Relaxed point defects in LiTaO2 (P63/mmc)

Each is one defect in a periodic cell, named by the atoms that it adds and removes. Nearby atoms may have rearranged, and its site needn't be the most stable one. Unless it was free, the lattice is the bulk crystal's, which may come from another functional.

One Ta vacancy (Li24O48Ta23, charge +1), loosely relaxed in r2SCAN:
95
Lattice="8.6721 5.0069 0 0 10.0137 0 0 0 10.4801" pbc="T T T"
Li 0 0.099 0.087
Li 1.359 2.464 0.083
Li 7.3 7.466 0.08
O 2.772 3.275 1.332
O 5.729 3.325 1.306
O 4.295 5.811 1.308
O 7.084 5.761 1.3
O 1.428 5.893 1.306
O 2.937 8.333 1.304
O 5.893 8.28 1.329
O 8.67 8.509 1.298
O 1.584 10.768 1.3
O 4.369 10.812 1.304
O 7.232 10.898 1.307
O 8.667 13.485 1.332
Ta 4.247 4.123 2.617
Ta 1.364 4.25 2.618
Ta 7.119 4.203 2.617
Ta 5.754 6.572 2.617
Ta 2.886 6.681 2.618
Ta 4.422 9.128 2.618
Ta 1.549 9.209 2.619
Ta 7.304 9.255 2.618
Ta 2.917 11.577 2.618
Ta 5.776 11.684 2.618
Ta 8.669 11.785 2.618
O 2.773 3.275 3.904
O 5.728 3.326 3.93
O 4.296 5.812 3.927
O 7.083 5.761 3.937
O 1.429 5.893 3.931
O 2.938 8.333 3.932
O 5.893 8.28 3.906
O 8.67 8.508 3.936
O 1.585 10.768 3.936
O 4.369 10.812 3.931
O 7.232 10.897 3.928
O 8.667 13.485 3.905
Li 1.361 2.449 5.148
Li 8.668 5.093 5.159
Li 7.303 7.462 5.154
Li 4.31 2.488 5.284
Li 0.001 5 5.275
Li 2.86 4.994 5.285
Li 5.784 5.009 5.274
Li 1.446 7.539 5.284
Li 4.363 7.496 5.281
Li 2.888 10.016 5.272
Li 5.808 9.999 5.281
Li 7.222 12.547 5.284
O 1.442 4.178 6.522
O 4.327 4.169 6.51
O 7.222 4.173 6.521
O 2.89 6.677 6.512
O 5.778 6.674 6.521
O 8.671 6.677 6.512
O 1.448 9.179 6.521
O 4.343 9.175 6.51
O 7.227 9.184 6.521
O 2.892 11.68 6.521
O 5.781 11.683 6.512
O 8.671 11.693 6.511
Ta 1.443 0.835 7.858
Ta 2.882 3.336 7.858
Ta 5.775 3.339 7.858
Ta 1.442 5.846 7.858
Ta 4.331 5.84 7.858
Ta 7.223 5.843 7.858
Ta 2.891 8.345 7.858
Ta 5.785 8.342 7.858
Ta 8.669 8.347 7.858
Ta 4.336 10.847 7.858
Ta 7.225 10.852 7.858
Ta 8.67 13.361 7.858
O 1.443 4.177 9.195
O 4.327 4.168 9.205
O 7.221 4.172 9.194
O 2.889 6.677 9.204
O 5.777 6.673 9.196
O 8.671 6.676 9.204
O 1.449 9.179 9.195
O 4.343 9.175 9.205
O 7.227 9.184 9.196
O 2.893 11.68 9.194
O 5.78 11.684 9.203
O 8.671 11.693 9.206
Li -0.001 5.005 10.442
Li 2.863 4.995 10.432
Li 5.786 5.008 10.441
Li 1.447 7.541 10.432
Li 4.363 7.496 10.435
Li 2.887 10.017 10.443
Li 5.807 9.998 10.435
Li 4.31 12.5 10.43
Li 7.225 12.55 10.432

One Ta vacancy (Li24O48Ta23, charge -1, atomic moments summing to 1.4 μB), loosely relaxed in r2SCAN:
95
Lattice="8.6721 5.0069 0 0 10.0137 0 0 0 10.4801" pbc="T T T"
Li 5.784 5.01 0.004
Li 4.366 7.499 0
Li 2.882 10.019 0.005
Li 5.806 9.995 0
Li 8.67 10.011 0.005
Li 1.349 2.455 0.146
Li 8.669 5.115 0.148
Li 7.319 7.457 0.147
O 2.84 3.315 1.289
O 5.752 3.325 1.293
O 4.306 5.826 1.286
O 7.101 5.774 1.277
O 1.442 5.872 1.293
O 2.913 8.334 1.29
O 5.831 8.316 1.293
O 8.667 8.487 1.276
O 1.563 10.779 1.277
O 4.355 10.835 1.29
O 7.226 10.881 1.286
O 8.667 13.408 1.291
Ta 1.377 4.186 2.618
Ta 4.288 4.151 2.618
Ta 7.179 4.223 2.618
Ta 5.79 6.607 2.618
Ta 2.892 6.68 2.618
Ta 1.487 9.232 2.618
Ta 4.381 9.153 2.618
Ta 7.292 9.205 2.618
Ta 2.863 11.621 2.618
Ta 5.78 11.678 2.618
Ta 8.667 11.733 2.618
O 2.841 3.314 3.947
O 5.752 3.325 3.943
O 1.442 5.872 3.943
O 2.913 8.334 3.946
O 5.831 8.316 3.942
O 4.355 10.834 3.945
O 8.667 13.407 3.945
O 4.306 5.826 3.95
O 7.1 5.774 3.96
O 8.667 8.487 3.96
O 1.563 10.779 3.958
O 7.225 10.88 3.951
Li 1.348 2.449 5.088
Li 8.667 5.109 5.092
Li 7.32 7.455 5.088
Li 4.307 2.492 5.237
Li 2.866 4.991 5.239
Li 5.783 5.011 5.231
Li 1.442 7.537 5.239
Li 4.366 7.499 5.236
Li 2.883 10.018 5.23
Li 5.807 9.994 5.236
Li 8.67 10.008 5.232
Li 7.226 12.543 5.239
O 1.444 4.179 6.527
O 4.329 4.171 6.517
O 7.221 4.17 6.525
O 2.889 6.676 6.519
O 5.775 6.674 6.525
O 8.67 6.676 6.517
O 1.45 9.177 6.527
O 4.342 9.177 6.515
O 7.225 9.186 6.526
O 2.896 11.679 6.526
O 5.78 11.685 6.518
O 8.671 11.69 6.516
Ta 1.445 0.837 7.858
Ta 2.882 3.334 7.858
Ta 5.776 3.342 7.858
Ta 1.439 5.844 7.858
Ta 4.336 5.843 7.858
Ta 7.219 5.839 7.858
Ta 2.895 8.348 7.858
Ta 5.784 8.342 7.858
Ta 8.67 8.35 7.858
Ta 4.335 10.845 7.858
Ta 7.225 10.85 7.858
Ta 8.668 13.359 7.858
O 1.445 4.179 9.19
O 4.329 4.171 9.199
O 7.22 4.17 9.19
O 2.889 6.676 9.198
O 5.776 6.674 9.191
O 8.67 6.676 9.199
O 1.45 9.177 9.189
O 4.342 9.177 9.201
O 7.226 9.186 9.19
O 2.896 11.679 9.19
O 5.78 11.685 9.198
O 8.671 11.69 9.2
Li 4.308 2.491 10.478
Li 2.868 4.992 10.478
Li 1.442 7.539 10.478
Li 7.228 12.546 10.478

One Ta vacancy (Li24O48Ta23, charge -3, atomic moments summing to 1.5 μB), loosely relaxed in r2SCAN:
95
Lattice="8.6721 5.0069 0 0 10.0137 0 0 0 10.4801" pbc="T T T"
Li 4.304 2.493 0.037
Li 2.86 4.988 0.038
Li 5.779 5.013 0.043
Li 1.438 7.544 0.039
Li 4.362 7.493 0.038
Li 2.891 10.012 0.039
Li 5.81 9.999 0.038
Li 8.664 10.013 0.043
Li 7.229 12.554 0.038
Li 0.005 0.132 0.204
Li 1.335 2.435 0.203
Li 7.339 7.445 0.23
O 0.019 3.467 1.239
O 7.126 5.76 1.24
O 1.569 10.776 1.244
O 2.866 3.325 1.272
O 5.751 3.327 1.274
O 4.301 5.825 1.253
O 1.439 5.871 1.275
O 2.903 8.331 1.271
O 5.77 8.351 1.253
O 4.352 10.844 1.271
O 7.222 10.886 1.255
O 8.671 13.379 1.271
Ta 1.377 4.164 2.618
Ta 4.308 4.165 2.618
Ta 7.2 4.235 2.618
Ta 2.9 6.672 2.618
Ta 5.835 6.679 2.618
Ta 7.252 9.131 2.618
Ta 1.46 9.219 2.618
Ta 4.355 9.169 2.618
Ta 2.862 11.65 2.618
Ta 5.788 11.675 2.618
Ta 8.664 11.71 2.618
O 2.866 3.324 3.964
O 5.752 3.327 3.962
O 0.02 3.467 3.997
O 4.301 5.825 3.983
O 7.126 5.76 3.996
O 1.439 5.871 3.961
O 2.903 8.331 3.965
O 5.77 8.351 3.984
O 1.569 10.776 3.992
O 4.352 10.844 3.965
O 7.222 10.886 3.982
O 8.671 13.378 3.965
Li 0.004 0.126 5.035
Li 1.333 2.432 5.032
Li 7.341 7.444 5.005
Li 4.304 2.494 5.198
Li 2.859 4.987 5.198
Li 5.779 5.014 5.193
Li 1.439 7.542 5.198
Li 4.363 7.493 5.197
Li 2.892 10.011 5.196
Li 5.81 9.999 5.197
Li 8.664 10.011 5.194
Li 7.227 12.553 5.198
O 0 1.669 6.523
O 1.444 4.182 6.533
O 4.328 4.169 6.523
O 7.219 4.169 6.533
O 0 6.684 6.522
O 2.888 6.678 6.524
O 5.773 6.673 6.532
O 1.452 9.175 6.532
O 4.34 9.178 6.521
O 7.226 9.188 6.533
O 2.898 11.68 6.532
O 5.779 11.684 6.524
Ta 1.445 0.835 7.858
Ta 2.881 3.336 7.858
Ta 5.776 3.339 7.858
Ta 1.441 5.845 7.858
Ta 4.332 5.841 7.858
Ta 7.222 5.843 7.858
Ta 2.893 8.347 7.858
Ta 5.784 8.342 7.858
Ta 8.669 8.347 7.858
Ta 4.334 10.846 7.858
Ta 7.226 10.852 7.858
Ta 8.669 13.359 7.858
O 0 1.669 9.193
O 1.445 4.181 9.183
O 4.329 4.169 9.193
O 7.219 4.169 9.182
O 0 6.684 9.194
O 2.889 6.677 9.192
O 5.773 6.673 9.183
O 1.453 9.174 9.184
O 4.34 9.177 9.195
O 7.226 9.188 9.183
O 2.899 11.679 9.184
O 5.779 11.684 9.192

One Ta vacancy (Li24O48Ta23, charge -5), loosely relaxed in r2SCAN:
95
Lattice="8.6721 5.0069 0 0 10.0137 0 0 0 10.4801" pbc="T T T"
Li 4.3 2.485 0.075
Li 2.854 4.991 0.075
Li 5.77 5.005 0.076
Li 4.365 7.493 0.076
Li 1.443 7.55 0.076
Li 2.897 10.01 0.076
Li 5.81 9.997 0.076
Li 8.666 10.025 0.077
Li 7.223 12.557 0.075
Li 1.312 2.429 0.28
Li 8.67 5.16 0.279
Li 7.35 7.439 0.272
O 2.902 3.348 1.245
O 5.749 3.32 1.241
O 4.301 5.829 1.242
O 7.113 5.78 1.202
O 1.444 5.877 1.241
O 2.916 8.326 1.239
O 5.764 8.355 1.246
O 8.668 8.474 1.202
O 1.557 10.783 1.201
O 4.364 10.834 1.239
O 7.219 10.883 1.241
O 8.669 13.336 1.245
Ta 2.825 1.663 2.618
Ta 1.405 4.12 2.618
Ta 4.329 4.172 2.618
Ta 7.251 4.234 2.618
Ta 2.888 6.677 2.618
Ta 5.846 6.67 2.618
Ta 7.264 9.126 2.618
Ta 1.417 9.238 2.618
Ta 4.336 9.178 2.618
Ta 5.778 11.684 2.618
Ta 8.668 11.688 2.618
O 2.902 3.347 3.991
O 5.749 3.319 3.995
O 4.301 5.829 3.994
O 7.114 5.779 4.035
O 1.444 5.877 3.995
O 2.916 8.326 3.997
O 5.763 8.355 3.99
O 8.668 8.473 4.035
O 1.556 10.782 4.035
O 4.364 10.834 3.996
O 7.219 10.884 3.995
O 8.669 13.336 3.991
Li 1.308 2.425 4.955
Li 8.669 5.153 4.961
Li 7.351 7.437 4.963
Li 4.299 2.484 5.161
Li 2.854 4.99 5.16
Li 5.77 5.005 5.159
Li 1.444 7.548 5.161
Li 4.366 7.493 5.16
Li 2.897 10.008 5.159
Li 5.811 9.996 5.16
Li 8.668 10.023 5.16
Li 7.222 12.554 5.16
O 0 1.669 6.532
O 1.447 4.186 6.539
O 4.33 4.17 6.528
O 0 6.684 6.528
O 2.891 6.676 6.529
O 5.771 6.672 6.539
O 1.454 9.173 6.54
O 4.342 9.177 6.529
O 7.226 9.191 6.539
O 2.901 11.679 6.54
O 5.782 11.684 6.529
O 7.218 14.179 6.539
Ta 1.444 0.837 7.859
Ta 0 3.34 7.858
Ta 2.883 3.336 7.858
Ta 5.777 3.339 7.858
Ta 1.443 5.845 7.858
Ta 4.332 5.84 7.858
Ta 7.225 5.841 7.858
Ta 2.892 8.344 7.858
Ta 5.785 8.342 7.858
Ta 4.337 10.849 7.858
Ta 7.227 10.853 7.858
Ta 8.67 13.359 7.858
O -0.001 1.67 9.185
O 1.448 4.185 9.177
O 4.33 4.169 9.188
O 0 6.684 9.188
O 2.892 6.676 9.187
O 5.771 6.672 9.177
O 1.455 9.172 9.176
O 4.343 9.176 9.188
O 7.226 9.191 9.176
O 2.902 11.679 9.177
O 5.782 11.684 9.187
O 7.218 14.179 9.177

One Ta vacancy (Li24O48Ta23, charge -2, atomic moments summing to 0.7 μB), loosely relaxed in r2SCAN:
95
Lattice="8.6721 5.0069 0 0 10.0137 0 0 0 10.4801" pbc="T T T"
Li 4.308 2.49 0.018
Li 2.868 4.993 0.019
Li 5.78 5.011 0.023
Li 1.442 7.54 0.018
Li 4.366 7.497 0.019
Li 2.886 10.017 0.022
Li 5.807 9.995 0.019
Li 8.667 10.014 0.023
Li 7.227 12.545 0.019
Li -0.001 0.116 0.175
Li 1.344 2.448 0.174
Li 7.325 7.453 0.176
O 2.86 3.322 1.277
O 5.753 3.327 1.28
O 4.308 5.83 1.276
O 7.105 5.775 1.259
O 1.44 5.87 1.28
O 2.911 8.335 1.279
O 5.807 8.33 1.274
O 8.668 8.483 1.259
O 1.566 10.778 1.25
O 4.355 10.835 1.279
O 7.223 10.877 1.276
O 8.669 13.386 1.277
Ta 1.389 4.168 2.618
Ta 4.302 4.156 2.618
Ta 7.202 4.223 2.618
Ta 5.806 6.637 2.618
Ta 2.888 6.679 2.618
Ta 1.464 9.229 2.618
Ta 4.366 9.162 2.618
Ta 7.272 9.177 2.618
Ta 2.858 11.641 2.618
Ta 5.777 11.684 2.618
Ta 8.669 11.72 2.618
O 2.86 3.322 3.959
O 5.753 3.327 3.957
O 4.309 5.83 3.96
O 7.105 5.775 3.977
O 1.44 5.87 3.957
O 2.911 8.335 3.956
O 5.806 8.33 3.962
O 8.668 8.483 3.977
O 1.567 10.778 3.985
O 4.355 10.835 3.957
O 7.223 10.877 3.96
O 8.67 13.386 3.959
Li 1.344 2.444 5.06
Li 8.67 5.117 5.065
Li 7.326 7.451 5.059
Li 4.308 2.491 5.218
Li 2.867 4.992 5.217
Li 5.78 5.012 5.213
Li 1.442 7.538 5.218
Li 4.366 7.497 5.217
Li 2.887 10.016 5.213
Li 5.808 9.994 5.216
Li 8.667 10.011 5.214
Li 7.226 12.543 5.217
O -0.001 1.67 6.52
O 1.444 4.181 6.531
O 4.328 4.17 6.519
O 7.219 4.169 6.531
O 2.889 6.677 6.52
O 5.773 6.672 6.531
O 1.45 9.177 6.53
O 4.341 9.177 6.521
O 7.226 9.188 6.53
O 2.895 11.68 6.531
O 5.781 11.684 6.52
O 8.671 11.691 6.52
Ta 1.442 0.835 7.858
Ta 2.884 3.336 7.858
Ta 5.774 3.338 7.858
Ta 1.442 5.847 7.858
Ta 4.329 5.84 7.858
Ta 7.225 5.844 7.858
Ta 2.889 8.345 7.858
Ta 5.787 8.342 7.858
Ta 8.668 8.346 7.858
Ta 4.337 10.849 7.858
Ta 7.224 10.853 7.858
Ta 8.671 13.36 7.858
O 0 1.67 9.197
O 1.444 4.18 9.185
O 4.329 4.17 9.196
O 7.219 4.169 9.185
O 2.889 6.677 9.196
O 5.774 6.672 9.185
O 1.45 9.177 9.186
O 4.341 9.177 9.195
O 7.227 9.188 9.186
O 2.896 11.68 9.185
O 5.78 11.684 9.196
O 8.671 11.691 9.196

One Ta vacancy (Li24O48Ta23, charge -4, atomic moments summing to 0.7 μB), loosely relaxed in r2SCAN:
95
Lattice="8.6721 5.0069 0 0 10.0137 0 0 0 10.4801" pbc="T T T"
Li 4.304 2.489 0.057
Li 2.862 4.99 0.056
Li 5.779 5.01 0.062
Li 1.442 7.546 0.058
Li 4.364 7.496 0.056
Li 2.889 10.014 0.061
Li 5.808 9.997 0.057
Li 8.667 10.015 0.062
Li 7.228 12.551 0.056
Li 1.323 2.439 0.248
Li 8.666 5.146 0.248
Li 7.34 7.444 0.242
O 7.113 5.783 1.232
O 8.665 8.472 1.232
O 1.552 10.785 1.23
O 2.896 3.345 1.25
O 4.306 5.832 1.251
O 1.447 5.87 1.255
O 2.91 8.329 1.252
O 5.776 8.347 1.254
O 4.359 10.839 1.253
O 7.22 10.878 1.25
O 5.757 13.335 1.253
O 8.668 13.344 1.251
Ta 2.83 1.66 2.618
Ta 1.408 4.131 2.618
Ta 4.327 4.17 2.618
Ta 7.242 4.223 2.618
Ta 2.888 6.679 2.618
Ta 5.828 6.66 2.618
Ta 7.264 9.145 2.618
Ta 1.424 9.236 2.618
Ta 4.342 9.175 2.618
Ta 5.778 11.683 2.618
Ta 8.669 11.692 2.618
O 2.896 3.345 3.986
O 4.306 5.832 3.986
O 7.114 5.782 4.005
O 1.447 5.869 3.982
O 2.91 8.329 3.984
O 5.776 8.347 3.982
O 8.665 8.472 4.005
O 1.552 10.785 4.005
O 4.358 10.839 3.982
O 7.22 10.878 3.986
O 5.757 13.335 3.983
O 8.668 13.344 3.985
Li 1.322 2.437 4.987
Li 8.666 5.141 4.991
Li 7.341 7.442 4.993
Li 4.304 2.489 5.179
Li 2.862 4.989 5.18
Li 5.779 5.01 5.174
Li 1.442 7.543 5.179
Li 4.365 7.496 5.179
Li 2.889 10.014 5.174
Li 5.808 9.996 5.179
Li 8.668 10.013 5.175
Li 7.227 12.549 5.18
O 0 1.67 6.526
O 1.445 4.183 6.537
O 4.33 4.17 6.526
O 7.218 4.167 6.537
O -0.001 6.682 6.527
O 2.89 6.676 6.527
O 5.771 6.672 6.537
O 1.453 9.174 6.537
O 4.34 9.177 6.527
O 7.226 9.19 6.536
O 2.899 11.679 6.538
O 5.781 11.684 6.527
Ta 1.443 0.834 7.858
Ta 2.884 3.336 7.858
Ta 5.774 3.337 7.858
Ta 1.444 5.847 7.858
Ta 4.33 5.84 7.858
Ta 7.226 5.843 7.858
Ta 2.89 8.344 7.858
Ta 5.786 8.343 7.858
Ta 8.668 8.346 7.858
Ta -0.001 8.353 7.858
Ta 4.338 10.849 7.858
Ta 7.224 10.852 7.858
O 0 1.67 9.191
O 1.445 4.183 9.179
O 4.331 4.17 9.19
O 7.218 4.167 9.179
O -0.001 6.682 9.189
O 2.891 6.676 9.189
O 5.772 6.672 9.179
O 1.454 9.174 9.18
O 4.341 9.176 9.189
O 7.226 9.19 9.18
O 2.9 11.679 9.179
O 5.781 11.683 9.189

One O vacancy (Li24O47Ta24, charge -2), loosely relaxed in r2SCAN:
95
Lattice="8.6721 5.0069 0 0 10.0137 0 0 0 10.4801" pbc="T T T"
O 1.44 0.837 1.288
O 2.89 3.34 1.292
O 5.781 3.341 1.287
O 1.443 5.84 1.287
O 4.333 5.841 1.285
O 7.225 5.843 1.287
O 2.888 8.344 1.289
O 5.778 8.347 1.284
O 8.67 8.345 1.286
O 4.336 10.851 1.29
O 7.225 10.852 1.285
O 8.67 13.351 1.293
Ta 2.889 1.669 2.62
Ta 1.443 4.171 2.621
Ta 4.338 4.175 2.619
Ta 7.227 4.175 2.622
Ta 2.891 6.675 2.618
Ta 5.78 6.676 2.616
Ta 8.671 6.677 2.623
Ta 1.445 9.181 2.621
Ta 4.334 9.181 2.617
Ta 7.227 9.181 2.616
Ta 5.783 11.685 2.618
Ta 8.671 11.681 2.619
O 5.773 8.35 3.946
O 1.442 0.837 3.959
O 2.893 3.339 3.951
O 5.78 3.34 3.952
O 1.444 5.841 3.951
O 4.332 5.842 3.95
O 7.223 5.848 3.953
O 0 8.342 3.952
O 2.889 8.344 3.951
O 8.665 8.345 3.952
O 4.336 10.85 3.95
O 7.224 10.851 3.951
Li 1.475 2.469 5.324
Li 2.877 4.991 5.274
Li 5.792 5.005 5.268
Li 1.449 7.508 5.277
Li 4.322 7.51 5.271
Li 7.152 7.545 5.305
Li 0.042 9.987 5.327
Li 2.879 10.019 5.287
Li 5.771 10.023 5.271
Li 8.668 10 5.266
Li 4.334 12.513 5.277
Li 7.233 12.53 5.275
O 1.417 4.175 6.479
O 4.321 4.157 6.504
O 7.213 4.191 6.478
O 0.005 6.694 6.504
O 2.88 6.667 6.503
O 5.723 6.693 6.478
O 1.485 9.155 6.496
O 4.33 9.184 6.501
O 7.181 9.222 6.48
O 2.927 11.658 6.496
O 5.784 11.695 6.502
Ta 4.319 5.829 7.85
Ta 7.217 5.916 7.793
Ta 8.595 8.315 7.799
Ta 2.858 3.293 7.864
Ta 5.792 3.356 7.853
Ta 1.433 5.822 7.853
Ta 2.894 8.335 7.87
Ta 0.024 8.389 7.865
Ta 5.757 8.36 7.865
Ta 1.472 10.828 7.899
Ta 4.345 10.853 7.87
Ta 7.227 10.869 7.852
O 1.48 4.161 9.219
O 4.351 4.164 9.205
O 0.013 6.666 9.206
O 2.891 6.652 9.211
O 5.759 6.674 9.219
O 8.642 6.69 9.2
O 4.333 9.181 9.234
O 7.214 9.201 9.221
O 5.801 11.694 9.212
O 7.254 14.158 9.221
O 1.454 9.116 9.261
O 2.947 11.706 9.259
Li 1.434 2.513 10.423
Li 4.343 2.513 10.446
Li 0.011 4.98 10.417
Li 2.895 4.987 10.437
Li 5.81 5.009 10.416
Li 8.657 5.009 10.423
Li 1.441 7.498 10.447
Li 4.339 7.504 10.448
Li 7.226 7.51 10.428
Li 2.876 10.021 10.436
Li 5.786 10.016 10.449
Li 7.244 12.524 10.438

One interstitial Li atom (Li25O48Ta24, charge +1), loosely relaxed in r2SCAN:
97
Lattice="8.6721 5.0069 0 0 10.0137 0 0 0 10.4801" pbc="T T T"
Li 5.818 5.066 0.004
Li 1.41 7.441 0.004
Li 4.367 7.447 0.003
Li 7.152 7.515 0.003
Li 8.628 10.075 0.004
Li 7.296 12.521 0.004
Li 2.887 1.666 0.358
O 1.487 0.859 1.312
O 2.888 3.287 1.31
O 5.798 3.348 1.301
O 1.443 5.831 1.29
O 4.334 5.833 1.292
O 7.233 5.846 1.29
O 0.005 8.349 1.292
O 2.889 8.324 1.302
O 5.771 8.348 1.291
O 8.653 8.355 1.302
O 4.29 10.873 1.31
O 7.218 10.853 1.293
Ta 1.441 4.175 2.64
Ta 4.342 4.173 2.64
Ta 7.23 4.177 2.634
Ta 0.004 6.676 2.633
Ta 2.885 6.67 2.634
Ta 5.784 6.674 2.632
Ta 8.665 6.678 2.64
Ta 1.446 9.17 2.64
Ta 4.334 9.173 2.639
Ta 7.22 9.179 2.634
Ta 5.784 11.687 2.64
Ta 2.891 11.681 2.743
O 1.421 0.821 3.999
O 5.788 3.342 3.97
O 2.889 3.363 4
O 1.441 5.841 3.965
O 4.336 5.842 3.962
O 7.223 5.843 3.964
O 2.889 8.335 3.971
O 5.778 8.342 3.964
O 8.663 8.349 3.97
O 4.357 10.835 4.001
O 7.227 10.85 3.962
O 8.67 13.349 3.963
Li 2.89 5.009 5.247
Li 5.782 5.012 5.244
Li 8.669 5.005 5.247
Li 1.441 7.505 5.244
Li 4.338 7.505 5.245
Li 7.22 7.51 5.244
Li 5.783 10.012 5.247
Li 8.668 10.018 5.245
Li 7.232 12.516 5.244
Li 1.428 2.512 5.263
Li 4.352 2.513 5.263
Li 2.889 9.994 5.263
O 2.891 1.668 6.507
O 1.442 4.178 6.515
O 4.338 4.178 6.517
O 7.229 4.174 6.518
O 0 6.674 6.523
O 2.89 6.671 6.52
O 5.781 6.676 6.523
O 8.664 6.674 6.516
O 1.44 9.173 6.517
O 4.339 9.173 6.515
O 7.223 9.181 6.52
O 5.787 11.681 6.516
Ta 1.443 0.834 7.835
Ta 2.887 3.34 7.835
Ta 5.788 3.342 7.84
Ta 2.89 8.339 7.839
Ta 8.667 8.347 7.839
Ta 4.336 10.845 7.835
Ta 1.444 5.84 7.854
Ta 4.334 5.842 7.854
Ta 7.224 5.839 7.854
Ta 5.777 8.346 7.854
Ta 7.224 10.849 7.854
Ta 8.666 13.351 7.854
O 2.892 1.668 9.13
O 1.439 4.172 9.193
O 4.341 4.172 9.193
O 7.225 4.171 9.198
O 0 6.674 9.201
O 2.89 6.677 9.196
O 5.781 6.676 9.2
O 8.668 6.679 9.193
O 1.446 9.173 9.192
O 4.333 9.173 9.194
O 7.228 9.178 9.195
O 5.784 11.687 9.193
Li 1.06 2.727 10.407
Li 2.886 9.568 10.406
Li 4.717 12.735 10.407
Li 2.891 5.019 10.477
Li 8.659 5.001 10.477
Li 5.788 10.008 10.478

One interstitial Ta atom (Li24O48Ta25, charge +1), loosely relaxed in r2SCAN:
97
Lattice="8.6721 5.0069 0 0 10.0137 0 0 0 10.4801" pbc="T T T"
Li 2.897 4.985 0.012
Li 5.758 5.032 0.047
Li 4.446 7.307 0.044
Li 1.378 7.398 0.048
Li 5.764 10.031 0.021
Li 8.549 10.24 0.05
Li 7.244 12.491 0.045
Li 7.066 7.498 0.06
Ta 2.247 1.369 0.44
O 0.777 0.48 1.061
O 3 3.297 1.338
O 1.436 5.811 1.294
O 4.329 5.82 1.321
O 7.098 5.848 1.337
O 2.881 8.238 1.326
O 5.749 8.357 1.301
O 8.553 8.395 1.333
O 7.208 10.859 1.325
O 4.365 10.963 1.35
O 8.616 13.253 1.327
O 5.803 3.352 1.351
Ta 1.448 4.157 2.64
Ta 8.636 6.654 2.617
Ta 1.414 9.176 2.605
Ta 4.328 9.193 2.647
Ta 4.356 4.179 2.701
Ta 7.215 4.168 2.682
Ta 2.882 6.66 2.655
Ta 5.755 6.684 2.672
Ta 7.203 9.184 2.664
Ta 5.802 11.698 2.705
Ta 8.669 11.665 2.667
Ta 2.98 11.723 2.865
O 1.425 0.826 3.997
O 5.808 3.356 4.048
O 1.439 5.834 3.974
O 4.327 5.862 4.005
O 7.216 5.852 3.998
O 0.009 8.337 3.991
O 2.878 8.347 3.958
O 5.769 8.344 3.984
O 8.67 8.339 3.962
O 7.249 10.838 4.006
O 2.856 3.452 4.059
O 4.426 10.762 4.07
Li 1.437 2.54 5.234
Li 0.026 5.025 5.224
Li 2.9 5.04 5.238
Li 1.456 7.538 5.215
Li 4.363 7.521 5.229
Li 7.252 7.503 5.218
Li 0.033 10.029 5.216
Li 2.922 9.979 5.237
Li 5.819 10.001 5.243
Li 5.813 5.026 5.254
Li 4.393 12.545 5.271
Li 7.264 12.535 5.253
O 0.039 1.682 6.49
O 1.488 4.216 6.492
O 4.387 4.205 6.507
O 0.043 6.706 6.512
O 2.936 6.695 6.499
O 5.83 6.687 6.513
O 1.485 9.196 6.495
O 4.399 9.182 6.495
O 7.27 9.201 6.497
O 2.95 11.709 6.481
O 5.844 11.703 6.504
O 7.273 14.208 6.515
Ta 0.045 3.367 7.792
Ta 2.942 3.382 7.805
Ta 1.49 5.881 7.831
Ta 4.381 5.868 7.843
Ta 7.271 5.863 7.837
Ta 0.044 8.366 7.838
Ta 2.943 8.358 7.803
Ta 5.839 8.354 7.834
Ta 1.498 10.875 7.794
Ta 4.412 10.862 7.802
Ta 7.277 10.87 7.841
Ta 5.826 13.37 7.831
O 1.49 4.234 9.131
O 4.418 9.181 9.139
O 3.022 11.731 9.088
O 0.067 1.719 9.152
O 4.375 4.19 9.18
O 0.04 6.705 9.19
O 2.94 6.718 9.181
O 5.829 6.686 9.192
O 1.525 9.211 9.16
O 7.302 9.189 9.179
O 5.827 11.697 9.179
O 7.23 14.183 9.165
Li 0.683 3.124 10.289
Li 3.058 9.145 10.319
Li 8.366 14.834 10.382
Li 4.656 12.683 10.474
